Relaxed surfaces of TaWB2 (P21/m)

Miller indices refer to the conventional cell with roughly a = 6.0 Å, b = 3.1 Å, c = 4.5 Å, beta = 90.3°. A slab's termination, or an adsorbate's site, needn't be the most stable one. Unless it was free, the lattice is the bulk crystal's, which may come from another functional.

A (210) slab (20 B, 10 Ta and 10 W atoms), relaxed in r2SCAN:
40
Lattice="4.5871 0 0 -0.1093 8.672 0 0 0 24.3662" pbc="T T F"
B 3.928 1.663 7.475
B 2.692 6.071 7.501
Ta 3.877 3.996 7.691
B 0.464 0.322 7.792
B 1.632 4.657 7.833
W 2.692 8.371 7.856
W 1.626 2.301 8.128
Ta 0.405 6.653 8.076
B 2.696 3.737 9.643
B 3.91 8.031 9.665
Ta 3.96 1.715 9.814
W 2.69 6.063 9.853
Ta 0.458 4.334 10.204
W 1.509 8.66 10.226
B 1.72 2.33 10.382
B 0.315 6.667 10.397
B 2.669 1.463 11.791
B 3.936 5.78 11.798
W 2.736 3.788 11.967
Ta 3.807 8.121 11.981
Ta 0.452 2.07 12.385
W 1.523 6.403 12.399
B 1.7 0.056 12.575
B 0.323 4.41 12.568
B 3.944 3.524 13.969
B 2.539 7.861 13.984
W 2.751 1.531 14.14
Ta 3.802 5.856 14.162
W 1.569 4.128 14.513
Ta 0.299 8.476 14.552
B 0.349 2.16 14.701
B 1.563 6.454 14.723
W 2.633 7.89 16.238
Ta 3.854 3.538 16.29
W 1.568 1.82 16.51
B 2.627 5.534 16.533
B 3.905 1.197 16.574
Ta 0.382 6.195 16.675
B 1.567 4.12 16.865
B 0.331 8.528 16.891

A (001) slab (12 B, 6 Ta and 6 W atoms), relaxed in r2SCAN:
24
Lattice="3.1309 0 0 0 6.0004 0 0 0 27.701" pbc="T T F"
Ta 0.783 4.792 7.593
B 2.348 3.225 7.686
B 2.348 0.236 8.717
W 0.783 2.064 8.742
B 0.783 5.887 9.687
W 2.348 4.15 9.871
Ta 2.348 1.129 10.976
B 0.783 2.89 11.049
B 2.348 3.286 12.043
Ta 0.783 5.048 12.132
W 0.783 2.067 13.277
B 2.348 0.326 13.372
B 0.783 5.925 14.329
W 2.348 4.184 14.424
Ta 2.348 1.203 15.569
B 0.783 2.965 15.658
B 2.348 3.361 16.652
Ta 0.783 5.122 16.725
W 0.783 2.101 17.83
B 2.348 0.364 18.014
B 0.783 0.015 18.984
W 2.348 4.187 18.959
B 0.783 3.026 20.015
Ta 2.348 1.459 20.108

A (11-1) slab (20 B, 10 Ta and 10 W atoms), relaxed in r2SCAN:
40
Lattice="5.5537 0 0 -1.8553 6.5089 0 0 0 26.2783" pbc="T T F"
B 2.975 4.144 7.643
B 1.885 0.979 7.956
Ta 1.91 6.064 7.965
B 0.195 0.948 8.423
W -0.82 5.29 8.383
W 1.116 3.138 8.544
Ta 3.837 2.336 8.757
B 2.862 4.436 9.382
B 1.146 5.066 9.86
Ta 1.999 0.644 10.293
B 0.089 2.06 10.328
W 2.969 6.365 10.635
W -0.75 4.154 10.878
B 3.967 1.947 11.13
Ta 2.03 3.325 11.222
B 1.076 5.435 11.674
B -0.63 6.079 12.223
Ta 0.242 1.67 12.673
B 3.86 3.054 12.712
W 3.041 0.843 13.021
W 3.03 5.174 13.257
B 2.211 2.964 13.566
Ta 0.276 4.348 13.606
B -0.708 6.448 14.055
B 4.995 0.582 14.604
Ta 4.041 2.693 15.056
B 2.104 4.071 15.148
W 1.267 1.864 15.4
W 1.247 6.161 15.643
B 0.428 3.957 15.95
Ta -1.482 5.374 15.985
B 4.925 0.951 16.419
B 3.209 1.582 16.897
Ta 2.234 3.682 17.521
W -0.599 2.879 17.735
W 1.337 0.727 17.895
B 0.323 5.069 17.855
B -1.368 5.038 18.323
Ta 2.306 6.462 18.313
B 3.096 1.873 18.635

A (10-1) slab (12 B, 6 Ta and 6 W atoms), relaxed in r2SCAN with the first 8 atoms held:
24
Lattice="3.1309 0 0 0 7.4862 0 0 0 25.0214" pbc="T T F"
W 2.348 1.494 11.126
B 0.783 7.247 11.358
B 2.348 3.826 11.604
B 0.783 2.916 12.117
B 2.348 6.981 12.364
W 0.783 5.247 12.596
Ta 0.783 0.83 13.502
Ta 2.348 3.168 13.895
B 0.783 2.654 7.694
W 2.348 4.406 7.675
B 0.783 6.049 7.934
B 2.348 6.675 7.951
B 2.348 2.21 8.272
W 0.783 0.654 8.936
Ta 0.783 3.584 9.884
Ta 2.348 5.939 10.188
W 2.348 6.242 14.815
B 0.783 4.535 15.04
B 2.348 1.093 15.265
B 0.783 0.168 15.818
B 2.348 4.243 16.062
W 0.783 2.466 16.161
Ta 0.783 5.667 17.137
Ta 2.348 0.406 17.491

A (210) slab (16 B, 8 Ta and 8 W atoms), relaxed in RPBE:
32
Lattice="4.6285 0 0 -0.1151 8.7454 0 0 0 22.2671" pbc="T T F"
B 3.951 1.683 7.48
B 2.704 6.13 7.506
Ta 3.901 4.034 7.686
B 0.462 0.336 7.797
B 1.638 4.709 7.839
W 2.707 8.452 7.863
W 1.633 2.329 8.138
Ta 0.396 6.726 8.081
B 2.719 3.776 9.665
B 3.925 8.115 9.706
Ta 3.983 1.734 9.843
W 2.713 6.12 9.872
Ta 0.462 4.395 10.213
W 1.627 0.008 10.252
B 1.717 2.363 10.416
B 0.317 6.748 10.423
B 3.966 5.839 11.844
B 2.681 1.478 11.851
W 2.771 3.832 12.015
Ta 3.821 8.192 12.054
Ta 0.416 2.107 12.424
W 1.57 6.467 12.396
B 1.68 0.065 12.602
B 0.358 4.471 12.561
W 2.766 1.512 14.129
Ta 3.887 5.86 14.186
W 1.576 4.134 14.404
B 2.645 7.877 14.428
B 3.936 3.505 14.47
Ta 0.382 8.552 14.582
B 0.448 2.157 14.787
B 1.579 6.457 14.761

A (210) slab with N added as an adsorbate (32 B, 1 N, 16 Ta and 16 W atoms), relaxed in RPBE with the first 32 atoms held:
65
Lattice="-9.257 0 0 -4.5133 -8.7454 0 0 0 22.2671" pbc="T T F"
B -9.82 -7.062 6.23
B -5.191 -7.062 6.23
B -6.438 -2.616 6.256
B -1.81 -2.616 6.256
Ta -9.87 -4.711 6.436
Ta -5.241 -4.711 6.436
B -13.308 -8.409 6.547
B -8.679 -8.409 6.547
B -7.504 -4.036 6.589
B -2.875 -4.036 6.589
W -6.435 -0.293 6.613
W -1.806 -0.293 6.613
Ta -8.746 -2.02 6.831
Ta -4.117 -2.02 6.831
W -12.138 -6.417 6.888
W -7.509 -6.417 6.888
B -11.052 -4.97 8.415
B -6.423 -4.97 8.415
B -5.217 -0.63 8.456
B -0.589 -0.63 8.456
Ta -9.788 -7.012 8.593
Ta -5.159 -7.012 8.593
W -6.429 -2.626 8.622
W -1.801 -2.626 8.622
W -12.143 -8.737 9.002
W -7.515 -8.737 9.002
Ta -8.68 -4.351 8.963
Ta -4.051 -4.351 8.963
B -12.053 -6.383 9.166
B -7.424 -6.383 9.166
B -8.825 -1.998 9.173
B -4.196 -1.998 9.173
B -11.098 -7.254 10.589
B -6.464 -7.256 10.596
B -9.809 -2.901 10.598
B -5.17 -2.905 10.585
W -11.002 -4.907 10.751
W -6.382 -4.893 10.771
Ta -5.318 -0.542 10.804
Ta -0.686 -0.543 10.813
W -2.938 -2.274 11.126
Ta -8.729 -6.634 11.16
Ta -4.107 -6.627 11.183
W -7.58 -2.282 11.151
B -4.143 -4.267 11.298
B -12.071 -8.674 11.379
B -7.439 -8.685 11.383
B -8.819 -4.267 11.358
W -11.007 -7.175 12.856
W -6.385 -7.169 12.869
Ta -5.252 -2.874 12.92
Ta -9.92 -2.829 12.981
B -6.501 -0.786 12.969
B -1.98 -0.81 12.953
B -9.809 -5.18 13.089
W -7.505 -4.624 13.156
W -2.947 -4.568 13.156
B -5.178 -5.215 13.288
Ta -4.173 -0.147 13.348
Ta -8.756 -0.167 13.396
B -8.71 -6.555 13.525
B -2.967 -2.249 13.476
B -4.042 -6.556 13.552
B -7.42 -2.219 13.673
N -8.688 -1.976 14.393

A (210) slab with N added as an adsorbate (32 B, 1 N, 16 Ta and 16 W atoms), relaxed in RPBE with the first 32 atoms held:
65
Lattice="-9.257 0 0 -4.5133 -8.7454 0 0 0 22.2671" pbc="T T F"
B -9.82 -7.062 6.23
B -5.191 -7.062 6.23
B -6.438 -2.616 6.256
B -1.81 -2.616 6.256
Ta -9.87 -4.711 6.436
Ta -5.241 -4.711 6.436
B -13.308 -8.409 6.547
B -8.679 -8.409 6.547
B -7.504 -4.036 6.589
B -2.875 -4.036 6.589
W -6.435 -0.293 6.613
W -1.806 -0.293 6.613
Ta -8.746 -2.02 6.831
Ta -4.117 -2.02 6.831
W -12.138 -6.417 6.888
W -7.509 -6.417 6.888
B -11.052 -4.97 8.415
B -6.423 -4.97 8.415
B -5.217 -0.63 8.456
B -0.589 -0.63 8.456
Ta -9.788 -7.012 8.593
Ta -5.159 -7.012 8.593
W -6.429 -2.626 8.622
W -1.801 -2.626 8.622
W -12.143 -8.737 9.002
W -7.515 -8.737 9.002
Ta -8.68 -4.351 8.963
Ta -4.051 -4.351 8.963
B -12.053 -6.383 9.166
B -7.424 -6.383 9.166
B -8.825 -1.998 9.173
B -4.196 -1.998 9.173
B -11.087 -7.251 10.597
B -6.461 -7.272 10.613
B -9.8 -2.902 10.596
B -5.185 -2.903 10.603
W -10.996 -4.897 10.741
W -6.368 -4.921 10.75
Ta -5.314 -0.551 10.806
Ta -0.69 -0.553 10.815
W -2.946 -2.275 11.145
Ta -8.733 -6.646 11.169
Ta -4.097 -6.643 11.166
W -7.579 -2.282 11.151
B -12.099 -8.676 11.339
B -8.789 -4.273 11.309
B -4.139 -4.275 11.287
B -7.462 -8.694 11.406
W -6.363 -7.231 12.891
W -11.034 -7.121 12.886
Ta -9.893 -2.865 12.939
Ta -5.25 -2.925 12.948
W -7.557 -4.648 13.132
W -2.947 -4.601 13.141
B -1.908 -0.831 13.123
B -5.218 -5.253 13.229
B -9.804 -5.21 13.169
Ta -8.596 -0.222 13.345
Ta -4.267 -0.212 13.398
B -8.652 -6.565 13.494
B -4.114 -6.572 13.512
B -2.916 -2.263 13.5
B -7.604 -2.461 13.593
B -6.426 -1.26 13.953
N -10.969 -8.637 14.214

A (210) slab with N added as an adsorbate (32 B, 1 N, 16 Ta and 16 W atoms), relaxed in RPBE with the first 32 atoms held:
65
Lattice="-9.257 0 0 -4.5133 -8.7454 0 0 0 22.2671" pbc="T T F"
B -9.82 -7.062 6.23
B -5.191 -7.062 6.23
B -6.438 -2.616 6.256
B -1.81 -2.616 6.256
Ta -9.87 -4.711 6.436
Ta -5.241 -4.711 6.436
B -13.308 -8.409 6.547
B -8.679 -8.409 6.547
B -7.504 -4.036 6.589
B -2.875 -4.036 6.589
W -6.435 -0.293 6.613
W -1.806 -0.293 6.613
Ta -8.746 -2.02 6.831
Ta -4.117 -2.02 6.831
W -12.138 -6.417 6.888
W -7.509 -6.417 6.888
B -11.052 -4.97 8.415
B -6.423 -4.97 8.415
B -5.217 -0.63 8.456
B -0.589 -0.63 8.456
Ta -9.788 -7.012 8.593
Ta -5.159 -7.012 8.593
W -6.429 -2.626 8.622
W -1.801 -2.626 8.622
W -12.143 -8.737 9.002
W -7.515 -8.737 9.002
Ta -8.68 -4.351 8.963
Ta -4.051 -4.351 8.963
B -12.053 -6.383 9.166
B -7.424 -6.383 9.166
B -8.825 -1.998 9.173
B -4.196 -1.998 9.173
B -11.096 -7.263 10.599
B -6.459 -7.261 10.594
B -9.805 -2.898 10.587
B -5.165 -2.898 10.591
W -11.012 -4.909 10.755
W -6.38 -4.9 10.76
Ta -5.305 -0.539 10.809
Ta -0.688 -0.54 10.799
W -7.575 -2.281 11.139
W -2.937 -2.263 11.143
Ta -8.714 -6.647 11.19
Ta -4.112 -6.632 11.173
B -4.151 -4.264 11.303
B -12.055 -8.675 11.387
B -7.443 -8.675 11.365
B -8.822 -4.295 11.351
W -11.016 -7.184 12.922
W -6.329 -7.22 12.861
B -9.81 -5.123 12.949
Ta -5.249 -2.879 12.927
Ta -9.889 -2.819 12.923
B -6.578 -0.873 12.948
W -2.936 -4.591 13.142
W -7.526 -4.595 13.162
B -1.894 -0.847 13.18
B -5.2 -5.229 13.279
Ta -8.787 -0.178 13.329
Ta -4.14 -0.166 13.407
B -4.042 -6.565 13.54
B -7.575 -2.289 13.487
B -2.936 -2.281 13.517
B -8.736 -6.456 13.718
N -9.528 -7.437 14.451
